Relaxed structures from a DFT study of these cases:
- Al on Zn's site with added H near the interface of amorphous HfO2 on amorphous InGaZn4O7
- Al on Zn's site near the interface of amorphous HfO2 on amorphous InGaZn4O7

They can include metastable forms and reference structures, such as a clean host or a free molecule. Learned potentials proposed many of the starting structures, and made any amorphous part.

A periodic cell (Ga11HHf40In11O157Zn44, charge +1), relaxed in HSE06:
264
Lattice="11 0 0 0 11 0 0 0 26.5684" pbc="T T T"
O 4.394 8.616 0.106
O 10.946 7.11 0.545
O 2.948 6.483 0.636
In 1.472 2.511 0.848
O 6.783 8.97 0.889
O 9.715 9.496 0.874
Zn 0.161 10.786 1.041
Zn 7.333 7.097 1.094
O 6.158 5.537 1.314
Zn 5.896 1.792 1.412
Zn 2.846 8.383 1.368
O 1.306 4.475 1.463
O 1.851 9.967 1.522
In 7.988 10.515 1.544
O 5.153 10.979 1.503
Zn 4.403 6.022 1.938
O 10.869 1.582 2.018
Zn 3.316 0.069 2.165
Zn 10.174 7.92 2.174
O 7.818 1.429 2.277
O 2.617 1.87 2.486
Zn 5.548 9.175 2.456
O 5.404 3.202 2.627
Ga 9.303 2.355 2.748
O 8.886 4.114 2.691
Zn 6.907 4.363 2.693
O 8.428 7.241 2.778
O 4.248 7.834 2.819
Zn 1.483 5.178 3.208
O 3.46 5.458 3.629
O 7.049 9.963 3.566
Zn 0.983 1.856 3.727
In 3.725 3.215 3.742
O 0.116 6.49 3.667
O 10.286 9.147 3.913
O 3.98 10.568 4.015
In 9.03 5.699 4.113
Zn 5.768 0.226 4.381
O 1.725 3.541 4.44
Zn 8.208 8.653 4.389
O 9.963 1.865 4.488
Ga 3.698 7.133 4.501
O 7.069 4.88 4.618
O 2.213 8.338 4.661
Zn 10.162 10.925 4.679
Ga 0.419 7.925 4.777
O 1.274 0.303 5.146
O 4.978 2.055 5.068
Ga 2.743 10.043 5.195
Zn 6.317 3.371 5.47
O 8.248 7.194 5.666
O 5.041 7.409 5.707
Zn 1.003 4.659 5.923
O 10.004 4.954 5.855
Zn 9.551 3.061 6.062
Zn 6.502 6.146 6.061
O 8.936 10.428 6.091
O 2.259 6.025 6.422
O 6.051 10.857 6.402
O 0.037 7.904 6.57
Ga 1.147 1.334 6.699
O 7.754 2.438 6.694
Ga 7.704 0.555 6.824
Zn 4.646 1.256 6.792
Zn 5.36 8.995 6.78
O 0.418 2.977 6.937
O 5.342 4.521 6.894
O 3.389 9.63 6.897
In 9.425 6.553 7.31
Zn 10.212 9.532 7.334
O 2.816 1.171 7.485
Zn 3.682 5.281 7.492
Zn 1.874 7.529 7.654
O 0.053 0.313 7.791
O 7.61 5.538 8.01
In 6.56 3.674 8.416
O 6.33 8.389 8.402
O 5.311 1.976 8.487
Ga 2.671 10.439 8.491
H 9.097 0.236 8.646
O 8.133 0.335 8.668
Zn 0.632 3.902 8.715
O 10.659 5.586 8.729
O 9.363 8.431 8.761
O 1.431 9.084 8.796
O 2.598 4.135 8.918
O 3.478 6.894 8.897
Zn 3.304 2.363 9.198
Ga 0.298 0.947 9.526
Zn 4.616 8.341 9.518
In 6.729 6.456 9.64
O 4.136 10.215 9.678
In 7.651 9.313 9.849
Zn 5.446 0.721 9.931
O 2.072 0.757 9.905
O 10.719 2.612 9.854
O 5.341 4.901 10.024
In 10.917 8.939 10.284
O 7.361 3.174 10.415
O 10.14 10.882 10.414
In 3.294 5.497 10.465
Ga 10.259 5.919 10.462
Zn 8.208 1.438 10.551
O 8.423 6.141 10.897
O 6.051 7.973 10.901
O 6.886 0.005 10.974
O 4.183 2.04 10.987
O 0.499 7.127 11.049
Zn 5.571 3.422 11.388
O 8.899 8.892 11.513
In 3.23 10.891 11.602
Zn 8.409 4.309 11.679
O 10.407 4.573 11.733
Zn 10.777 2.659 11.812
O 1.512 9.745 11.946
O 2.336 4.529 12.051
O 3.69 6.907 12.082
Zn 2.01 7.9 12.175
O 9.081 1.594 12.329
Zn 9.466 10.62 12.265
Zn 2.783 2.621 12.402
Zn 8.29 7.405 12.586
Ga 5.136 7.937 12.637
O 4.728 9.745 12.59
Zn 6.385 10.776 12.918
O 1.024 1.808 12.972
Zn 0.42 5.491 13.148
O 5.125 4.012 13.184
O 3.698 0.95 13.416
O 6.538 7.012 13.446
O 8.151 4.09 13.58
Zn 3.428 5.093 13.624
O 6.526 1.605 13.745
Zn 1.011 10.856 13.745
O 1.37 7.095 13.798
Ga 8.252 2.267 13.902
O 9.564 6.631 13.889
O 10.194 9.957 13.903
Zn 6.462 5.076 14.02
O 7.185 9.586 14.254
O 2.944 3.182 14.416
Zn 10.73 8.116 14.382
Zn 4.074 10.262 14.631
Hf 4.798 2.242 14.677
O 10.889 4.235 14.654
O 4.511 8.194 14.699
O 2.184 9.711 14.887
Hf 1.121 2.677 14.99
O 9.297 1.512 15.203
Hf 9.256 5.242 15.393
O 3.093 5.748 15.441
Hf 2.569 7.705 15.437
Hf 8.729 10.316 15.394
Hf 6.503 7.836 15.547
O 0.971 0.844 15.602
O 7.263 5.886 15.639
O 4.751 0.681 15.994
O 5.099 3.757 16.033
O 8.465 8.333 16.113
O 8.173 3.738 16.24
O 0.645 7.927 16.177
O 7.504 0.464 16.532
O 10.247 9.978 16.626
O 1.799 3.31 16.805
Hf 1.306 10.272 16.887
O 5.375 6.582 17.01
O 5.856 9.112 16.997
Hf 3.36 4.621 17.126
O 9.81 6.02 17.152
O 2.902 8.775 17.187
Hf 8.705 2.049 17.256
Hf 6.581 4.705 17.395
Hf 10.101 8.029 17.494
Hf 5.829 0.077 17.667
O 1.934 0.704 18.079
O 10.22 3.497 18.068
Hf 4.466 7.924 18.195
O 10.148 1.018 18.293
O 7.227 2.875 18.349
O 2.962 6.226 18.299
Hf 0.887 2.303 18.516
O 4.862 4.259 18.49
O 7.663 5.805 18.747
O 0.325 9.396 18.653
O 8.736 8.668 18.916
O 7.499 0.317 18.984
O 4.733 9.876 18.967
O 5.071 1.481 19.2
O 2.305 3.802 19.193
Hf 9.53 5.084 19.202
O 0.294 6.871 19.331
Hf 9.35 10.602 19.577
O 5.627 7.42 19.833
Hf 4.165 3.22 20.087
Hf 1.835 5.675 20.075
Hf 7.191 1.983 20.333
Hf 7.651 7.684 20.297
O 8.635 3.628 20.393
Hf 1.06 8.761 20.382
O 0.619 1.993 20.517
O 2.754 7.562 20.603
O 2.385 10.303 20.566
Hf 4.34 10.964 20.554
O 10.935 4.67 20.724
O 8.972 1.117 20.847
O 8.976 6.397 20.923
O 5.874 3.41 21.103
O 10.865 10.334 21.055
O 3.316 1.659 21.175
O 3.544 4.976 21.181
O 8.338 9.51 21.281
O 6.146 0.506 21.419
Hf 10.005 2.726 21.573
Hf 4.679 7.385 21.669
Hf 1.568 0.707 21.837
O 4.702 9.44 21.89
O 10.94 7.981 22.069
O 6.7 7.978 22.155
O 1.39 5.944 22.304
Hf 10.211 5.886 22.456
O 5.721 5.883 22.64
O 7.822 2.522 22.657
Hf 6.582 10.031 22.711
Hf 9.872 9.856 22.848
O 10.833 1.153 22.943
O 1.718 3.26 22.971
Hf 6.523 4.069 22.962
O 1.621 9.718 23
Hf 2.939 4.682 23.133
O 10.284 3.94 23.192
O 8.259 5.487 23.421
O 3.545 7.28 23.351
Hf 1.515 7.706 23.468
O 4.605 3.486 23.629
O 8.269 10.879 23.552
O 2.356 0.994 23.773
O 8.821 8.269 23.788
Hf 7.103 7.072 24.091
O 5.715 0.592 24.227
Hf 0.527 2.469 24.491
O 10.945 6.714 24.476
O 6.043 8.887 24.488
Hf 7.744 1.507 24.634
O 10.777 9.658 24.731
Hf 4.047 1.887 24.85
Zn 9.125 4.138 24.886
O 2.444 5.684 24.851
O 7.167 3.574 24.951
Hf 1.832 10.435 24.983
O 9.528 2.1 25.094
O 5.59 6.119 25.249
O 2.142 8.418 25.279
Hf 3.903 7.163 25.448
O 2.384 2.903 25.594
Hf 9.841 8.09 25.64
O 3.653 0.026 25.748
O 10.974 4.104 25.736
O 8.186 6.985 25.903
O 0.812 0.878 26.043
Hf 5.552 10.188 26.041
Zn 5.897 4.401 26.245
O 7.271 0.391 26.3
O 5.094 2.608 26.376
Hf 1.082 5.635 26.394

A periodic cell (Ga11HHf40In11O157Zn44, charge +1), relaxed in HSE06:
264
Lattice="11 0 0 0 11 0 0 0 26.5684" pbc="T T T"
O 4.362 8.563 0.164
O 10.927 7.075 0.524
O 2.88 6.436 0.712
In 1.451 2.483 0.826
O 6.746 8.924 0.934
O 9.705 9.462 0.876
Zn 0.166 10.738 1.04
Zn 7.303 7.055 1.071
O 6.149 5.495 1.32
Zn 5.893 1.747 1.416
O 1.175 4.432 1.448
Zn 2.845 8.34 1.469
O 5.145 10.934 1.523
O 1.84 9.928 1.605
In 7.969 10.468 1.565
O 10.871 1.535 2.012
Zn 4.418 5.97 1.992
Zn 10.154 7.901 2.142
Zn 3.319 0.051 2.181
O 7.823 1.38 2.314
O 2.619 1.88 2.457
Zn 5.495 9.102 2.514
O 5.382 3.19 2.583
O 8.886 4.071 2.661
Zn 6.91 4.31 2.694
O 8.429 7.18 2.745
Ga 9.314 2.315 2.767
Zn 1.557 5.502 2.911
O 4.215 7.719 2.923
O 3.356 5.31 3.612
O 0.127 6.577 3.572
O 7.051 9.897 3.573
Zn 1.027 1.706 3.67
In 3.779 3.103 3.797
O 10.189 9.178 3.971
O 4.011 10.578 4.035
In 9.058 5.65 4.075
Zn 8.172 8.53 4.291
Zn 5.835 0.184 4.414
O 10.011 1.887 4.5
O 7.108 4.867 4.607
O 2.188 8.342 4.605
Ga 3.587 6.975 4.666
Ga 0.393 7.979 4.749
Zn 10.188 10.936 4.771
O 2.003 2.987 4.953
O 1.286 0.251 5.128
O 5.162 2.017 5.051
Ga 2.748 10.02 5.178
Zn 6.443 3.357 5.521
O 8.297 7.172 5.647
O 5.053 7.358 5.718
O 10.114 4.974 5.763
Zn 1.119 4.665 5.873
Zn 9.617 3.085 6.104
Zn 6.542 6.134 6.074
O 2.453 6.064 6.168
Ga 1.49 1.712 6.39
O 9.244 10.696 6.449
O 6.121 10.804 6.406
O 0.136 7.843 6.556
Zn 4.792 1.295 6.795
O 7.828 2.454 6.785
Zn 5.354 8.939 6.82
O 5.388 4.503 6.893
O 3.314 9.498 6.9
Ga 7.723 0.547 7.025
O 0.449 3.115 7
H 10.361 0.589 7.237
In 9.473 6.545 7.294
O 2.949 1.167 7.369
Zn 3.757 5.347 7.482
Zn 2.038 7.708 7.515
Zn 10.413 9.434 7.484
O 0.259 0.608 7.648
O 7.65 5.556 7.984
O 6.292 8.352 8.432
Ga 2.68 10.527 8.432
O 5.291 2.047 8.534
In 6.606 3.708 8.452
O 10.688 5.635 8.727
O 1.272 9.28 8.662
O 7.67 0.299 8.82
Zn 0.673 3.979 8.755
O 3.448 6.952 8.759
O 9.388 8.38 8.787
O 2.646 4.205 8.909
Zn 3.377 2.419 9.199
Ga 0.306 1.062 9.472
In 6.781 6.536 9.608
O 4.162 10.265 9.621
Zn 5.738 0.541 9.661
Zn 4.593 8.341 9.672
O 2.091 0.845 9.79
In 7.723 9.386 9.841
O 10.725 2.704 9.866
O 5.367 4.998 10.036
In 10.937 9.041 10.338
O 10.135 10.983 10.327
O 7.376 3.205 10.432
In 3.307 5.601 10.424
Zn 8.236 1.422 10.472
Ga 10.3 6.025 10.452
O 8.463 6.187 10.879
O 6.252 8.091 10.933
O 0.582 7.213 11
O 6.92 0.048 11.143
O 4.075 2.175 11.051
Zn 5.568 3.439 11.372
In 3.339 0.064 11.54
O 9.015 8.954 11.509
Zn 8.467 4.352 11.639
O 3.763 7.359 11.573
O 10.479 4.666 11.717
Zn 10.761 2.727 11.813
O 1.568 9.927 11.91
Zn 2.059 8.068 12.125
O 2.434 4.764 12.152
Zn 9.463 10.719 12.239
O 9.096 1.672 12.309
Zn 2.758 2.759 12.413
Zn 8.296 7.466 12.534
Ga 5.193 8.051 12.581
O 4.733 9.842 12.615
O 1.034 1.921 12.977
Zn 6.4 10.85 12.981
Zn 0.598 5.518 13.089
O 5.155 4.044 13.204
O 6.537 7.051 13.409
O 3.712 1.012 13.454
O 8.207 4.152 13.555
O 1.446 7.194 13.72
Zn 1.054 10.927 13.709
O 6.56 1.666 13.831
Zn 3.502 5.024 13.811
Ga 8.281 2.329 13.887
O 9.553 6.718 13.881
O 10.214 10.03 13.88
Zn 6.514 5.126 13.964
Zn 10.758 8.171 14.31
O 7.177 9.602 14.281
O 2.936 3.208 14.442
O 10.939 4.326 14.633
O 4.502 8.17 14.626
Zn 4.069 10.306 14.589
Hf 4.809 2.252 14.706
O 2.197 9.764 14.893
Hf 1.104 2.721 15.01
O 9.322 1.568 15.191
Hf 9.279 5.305 15.344
Hf 2.576 7.748 15.406
Hf 8.747 10.347 15.378
O 3.047 5.783 15.521
Hf 6.514 7.864 15.512
O 0.969 0.877 15.596
O 7.266 5.92 15.613
O 4.767 0.694 16.011
O 5.062 3.793 16.059
O 0.636 7.954 16.122
O 8.467 8.367 16.112
O 8.191 3.79 16.225
O 7.542 0.477 16.549
O 10.25 10.01 16.62
O 1.798 3.329 16.828
Hf 1.307 10.289 16.867
O 5.378 6.577 17.006
O 5.843 9.114 16.968
O 9.815 6.041 17.139
Hf 8.731 2.096 17.22
Hf 3.354 4.641 17.199
O 2.902 8.764 17.178
Hf 6.582 4.717 17.369
Hf 10.095 8.046 17.455
Hf 5.846 0.07 17.664
O 1.93 0.709 18.076
O 10.231 3.513 18.057
Hf 4.476 7.921 18.181
O 10.131 1.034 18.301
O 7.223 2.847 18.315
O 2.99 6.243 18.391
Hf 0.884 2.303 18.521
O 4.88 4.257 18.521
O 0.334 9.379 18.627
O 7.663 5.8 18.743
O 8.749 8.641 18.92
O 7.47 0.255 19.012
O 4.739 9.866 18.959
O 5.08 1.471 19.212
O 2.313 3.8 19.21
Hf 9.531 5.091 19.195
O 0.304 6.85 19.356
Hf 9.339 10.59 19.559
O 5.61 7.412 19.845
Hf 4.173 3.206 20.1
Hf 1.824 5.658 20.128
Hf 7.181 1.954 20.307
Hf 7.643 7.67 20.298
O 8.629 3.6 20.369
Hf 1.041 8.739 20.37
O 0.608 1.978 20.518
O 2.377 10.284 20.549
Hf 4.336 10.94 20.552
O 10.918 4.654 20.733
O 2.701 7.54 20.724
O 8.955 1.088 20.846
O 8.957 6.375 20.935
O 10.85 10.304 21.043
O 5.883 3.379 21.113
O 3.311 1.636 21.171
O 3.555 4.958 21.214
O 8.327 9.482 21.282
O 6.134 0.487 21.431
Hf 9.981 2.702 21.566
Hf 4.672 7.346 21.686
Hf 1.561 0.683 21.823
O 4.683 9.412 21.894
O 10.936 7.944 22.065
O 6.685 7.957 22.168
O 1.379 5.881 22.34
Hf 10.195 5.859 22.468
O 7.838 2.494 22.673
O 5.735 5.85 22.661
Hf 6.553 10.01 22.723
Hf 9.851 9.818 22.83
O 10.824 1.112 22.934
O 1.716 3.211 22.964
Hf 6.526 4.026 22.971
O 1.624 9.685 22.984
O 10.279 3.901 23.189
Hf 2.94 4.63 23.155
O 8.256 5.444 23.442
O 3.561 7.224 23.39
Hf 1.538 7.678 23.43
O 4.606 3.437 23.635
O 8.254 10.831 23.566
O 2.35 0.953 23.767
O 8.826 8.209 23.768
Hf 7.081 7.037 24.091
O 5.705 0.547 24.233
Hf 0.517 2.416 24.473
O 10.964 6.677 24.478
O 6.035 8.851 24.515
Hf 7.735 1.459 24.648
O 10.765 9.63 24.718
Hf 4.043 1.834 24.85
Zn 9.106 4.081 24.873
O 2.467 5.612 24.891
O 7.153 3.527 24.966
Hf 1.822 10.39 24.964
O 9.521 2.043 25.097
O 5.57 6.089 25.274
O 2.132 8.373 25.264
Hf 3.871 7.111 25.498
O 2.372 2.86 25.582
Hf 9.836 8.06 25.617
O 10.953 4.052 25.712
O 3.64 10.97 25.751
O 8.172 6.972 25.898
O 0.811 0.826 26.043
Hf 5.532 10.133 26.072
O 7.25 0.347 26.321
Zn 5.875 4.355 26.253
Hf 1.031 5.597 26.339
O 5.083 2.554 26.375

A periodic cell (Ga11HHf40In11O157Zn44, charge -1), relaxed in HSE06:
264
Lattice="11 0 0 0 11 0 0 0 26.5684" pbc="T T T"
O 4.398 8.598 0.115
O 10.954 7.097 0.533
O 2.959 6.466 0.65
In 1.489 2.494 0.835
O 9.727 9.481 0.849
O 6.775 8.949 0.913
Zn 0.173 10.771 1.033
Zn 7.359 7.084 1.109
O 6.186 5.522 1.307
Zn 5.932 1.773 1.412
Zn 2.89 8.358 1.448
O 1.308 4.456 1.454
O 1.887 9.956 1.457
O 5.177 10.966 1.495
In 8 10.481 1.562
O 10.888 1.571 1.951
Zn 4.446 6.016 1.964
Zn 3.34 0.054 2.156
O 7.856 1.414 2.243
Zn 10.185 7.9 2.176
O 2.646 1.856 2.461
Zn 5.558 9.149 2.528
O 5.417 3.203 2.573
O 8.903 4.086 2.716
Zn 6.925 4.351 2.719
Ga 9.338 2.329 2.751
O 8.454 7.223 2.756
O 4.263 7.79 2.87
Zn 1.494 5.151 3.204
O 3.481 5.407 3.599
O 7.073 9.966 3.569
Zn 1.023 1.832 3.697
In 3.759 3.208 3.73
O 0.137 6.471 3.655
O 10.331 9.146 3.875
O 4.02 10.532 3.99
In 9.038 5.697 4.129
Zn 5.795 0.253 4.4
O 10.1 1.825 4.431
O 1.755 3.524 4.423
Zn 8.264 8.724 4.471
O 7.066 4.899 4.623
Ga 3.656 7.021 4.602
O 2.224 8.318 4.583
Zn 10.198 10.906 4.713
Ga 0.434 7.917 4.76
O 4.983 2.071 5.033
O 1.328 0.273 5.093
Ga 2.773 10.002 5.165
Zn 6.412 3.329 5.495
O 8.348 7.192 5.619
O 5.07 7.366 5.719
Zn 1.053 4.67 5.904
O 10.048 4.923 5.856
O 7.841 2.127 6.137
Zn 9.575 3.009 6.052
Zn 6.555 6.136 6.128
O 8.939 10.264 6.054
O 2.419 6.049 6.275
O 5.992 10.815 6.372
Ga 1.22 1.337 6.632
O 0.131 7.896 6.566
Ga 7.722 0.422 6.828
Zn 4.718 1.349 6.792
Zn 5.358 8.971 6.761
O 0.488 2.975 6.912
O 5.402 4.447 6.941
O 3.293 9.471 6.889
In 9.469 6.569 7.312
O 2.877 1.111 7.396
Zn 10.262 9.536 7.351
Zn 3.748 5.262 7.494
Zn 2.037 7.652 7.538
O 0.114 0.3 7.686
O 7.568 5.776 7.93
H 8.302 3.118 8.336
O 6.33 8.448 8.402
O 5.232 2.039 8.542
In 6.649 3.686 8.515
Ga 2.673 10.463 8.467
O 7.728 0.288 8.671
Zn 0.632 3.892 8.702
O 10.669 5.576 8.741
O 9.435 8.407 8.744
O 1.469 9.089 8.831
O 2.607 4.159 8.91
O 3.514 6.907 8.861
Zn 3.328 2.364 9.214
Ga 0.242 0.926 9.422
Zn 5.781 0.494 9.524
Zn 4.633 8.383 9.497
In 6.723 6.513 9.63
O 4.187 10.273 9.612
O 2.042 0.772 9.815
O 10.728 2.597 9.833
In 7.763 9.392 9.754
O 5.361 4.922 10.044
In 10.952 8.945 10.281
Zn 8.211 1.446 10.398
O 10.128 10.868 10.368
In 3.313 5.522 10.451
Ga 10.262 5.929 10.467
O 7.277 3.135 10.7
O 8.422 6.146 10.888
O 6.048 8.008 10.891
O 6.928 10.998 11.041
O 3.995 2.134 11.083
O 0.503 7.136 11.088
Zn 5.508 3.349 11.438
In 3.329 0.024 11.53
O 8.928 8.882 11.478
Zn 8.399 4.328 11.708
O 10.399 4.574 11.735
Zn 10.733 2.638 11.775
O 1.606 9.834 11.945
O 2.282 4.651 12.091
O 3.696 6.937 12.073
Zn 2.046 7.978 12.169
Zn 9.413 10.634 12.215
O 9.077 1.59 12.302
Zn 2.682 2.716 12.411
Zn 8.28 7.42 12.543
Ga 5.15 7.974 12.58
O 4.709 9.771 12.589
Zn 6.378 10.806 12.895
O 0.985 1.859 12.998
Zn 0.546 5.479 13.071
O 5.108 4.051 13.231
O 6.526 7.05 13.438
O 3.696 0.956 13.481
O 8.18 4.124 13.639
Zn 3.453 5.14 13.645
Zn 1.038 10.884 13.694
O 6.514 1.631 13.781
Ga 8.245 2.28 13.843
O 1.377 7.152 13.785
O 9.524 6.686 13.894
O 10.191 9.995 13.873
Zn 6.473 5.109 14.004
Zn 10.725 8.145 14.328
O 7.155 9.62 14.272
O 2.923 3.221 14.413
Zn 4.064 10.285 14.603
Hf 4.779 2.255 14.683
O 10.926 4.306 14.656
O 4.494 8.225 14.724
O 2.17 9.756 14.914
Hf 1.107 2.713 14.998
O 9.272 1.556 15.189
Hf 9.262 5.275 15.355
Hf 2.557 7.74 15.429
Hf 8.725 10.358 15.362
O 3.076 5.782 15.466
Hf 6.492 7.867 15.525
O 0.942 0.881 15.616
O 7.252 5.92 15.636
O 4.756 0.715 16.033
O 5.08 3.781 16.063
O 8.45 8.375 16.104
O 0.622 7.976 16.16
O 8.187 3.797 16.284
O 7.52 0.478 16.552
O 10.219 10.023 16.622
O 1.818 3.325 16.82
Hf 1.28 10.291 16.867
O 5.368 6.582 17.02
O 5.851 9.118 17.002
Hf 3.374 4.639 17.135
O 9.804 6.051 17.146
Hf 8.713 2.082 17.234
O 2.878 8.77 17.206
Hf 6.582 4.727 17.39
Hf 10.062 8.061 17.452
Hf 5.834 0.083 17.667
O 1.925 0.703 18.082
O 10.243 3.52 18.061
Hf 4.461 7.933 18.19
O 10.135 1.045 18.304
O 7.222 2.857 18.343
O 2.975 6.229 18.339
Hf 0.896 2.309 18.516
O 4.873 4.272 18.516
O 0.288 9.403 18.646
O 7.666 5.815 18.763
O 8.723 8.661 18.914
O 7.486 0.286 19.011
O 4.729 9.879 18.969
O 5.075 1.481 19.214
O 2.313 3.795 19.218
Hf 9.544 5.098 19.192
O 0.317 6.869 19.36
Hf 9.35 10.599 19.566
O 5.621 7.423 19.835
Hf 4.177 3.219 20.093
Hf 1.846 5.67 20.095
Hf 7.197 1.973 20.323
Hf 7.65 7.673 20.294
O 8.645 3.621 20.375
Hf 1.052 8.749 20.363
O 0.624 1.988 20.518
O 2.745 7.562 20.643
O 2.387 10.295 20.554
Hf 4.344 10.957 20.559
O 10.938 4.665 20.722
O 8.976 1.108 20.847
O 8.984 6.396 20.927
O 5.888 3.398 21.11
O 10.87 10.325 21.051
O 3.32 1.65 21.179
O 3.566 4.981 21.195
O 8.347 9.5 21.281
O 6.15 0.501 21.426
Hf 10.006 2.722 21.566
Hf 4.685 7.373 21.673
Hf 1.574 0.692 21.831
O 4.703 9.432 21.898
O 10.951 7.975 22.06
O 6.703 7.974 22.155
O 1.397 5.923 22.313
Hf 10.22 5.88 22.461
O 5.747 5.872 22.633
O 7.845 2.519 22.657
Hf 6.587 10.028 22.717
Hf 9.876 9.843 22.84
O 10.843 1.144 22.937
O 1.738 3.252 22.973
Hf 6.542 4.058 22.967
O 1.646 9.708 22.995
Hf 2.958 4.675 23.145
O 10.297 3.93 23.184
O 8.274 5.477 23.426
O 3.559 7.239 23.359
Hf 1.533 7.699 23.451
O 8.282 10.872 23.549
O 4.624 3.474 23.627
O 2.369 0.978 23.766
O 8.83 8.257 23.779
Hf 7.108 7.064 24.093
O 5.736 0.578 24.216
Hf 0.548 2.447 24.484
O 10.958 6.708 24.46
O 6.059 8.876 24.493
Hf 7.756 1.49 24.646
O 10.794 9.639 24.715
Hf 4.069 1.866 24.841
Zn 9.146 4.12 24.882
O 2.461 5.652 24.868
O 7.188 3.564 24.955
Hf 1.855 10.415 24.985
O 9.544 2.085 25.088
O 5.596 6.101 25.243
O 2.156 8.393 25.263
Hf 3.904 7.141 25.47
O 2.41 2.879 25.589
Hf 9.853 8.082 25.636
O 3.677 0.006 25.734
O 10.996 4.09 25.722
O 8.192 6.985 25.897
O 0.826 0.859 26.013
Hf 5.567 10.161 26.065
O 7.3 0.351 26.291
Zn 5.919 4.384 26.261
O 5.132 2.576 26.353
Hf 1.096 5.622 26.402
